Relaxed structures: HfF2I2

Hydrostatic pressure was applied to HfF2I2. The atoms and the lattice relaxed at each pressure.

HfF2I2 (Cmmm), at 0.5 GPa, relaxed in PBE+D3(BJ) (VASP):
{"group": "Cmmm", "cell": {"a": 4.13, "b": 17.75, "c": 4.124}, "sites": [["F", "2b", 0, 0.5, 0], ["F", "2d", 0, 0, 0.5], ["Hf", "2c", 0, 0.5, 0.5], ["I", "4j", 0, 0.3464, 0.5]]}

HfF2I2 (Cmmm), at 1 GPa, relaxed in PBE+D3(BJ) (VASP):
{"group": "Cmmm", "cell": {"a": 4.119, "b": 17.543, "c": 4.111}, "sites": [["F", "2b", 0, 0.5, 0], ["F", "2d", 0, 0, 0.5], ["Hf", "2c", 0, 0.5, 0.5], ["I", "4j", 0, 0.3448, 0.5]]}

HfF2I2 (Cmmm), at 1.5 GPa, relaxed in PBE+D3(BJ) (VASP):
{"group": "Cmmm", "cell": {"a": 4.109, "b": 17.383, "c": 4.099}, "sites": [["F", "2b", 0, 0.5, 0], ["F", "2d", 0, 0, 0.5], ["Hf", "2c", 0, 0.5, 0.5], ["I", "4j", 0, 0.3435, 0.5]]}
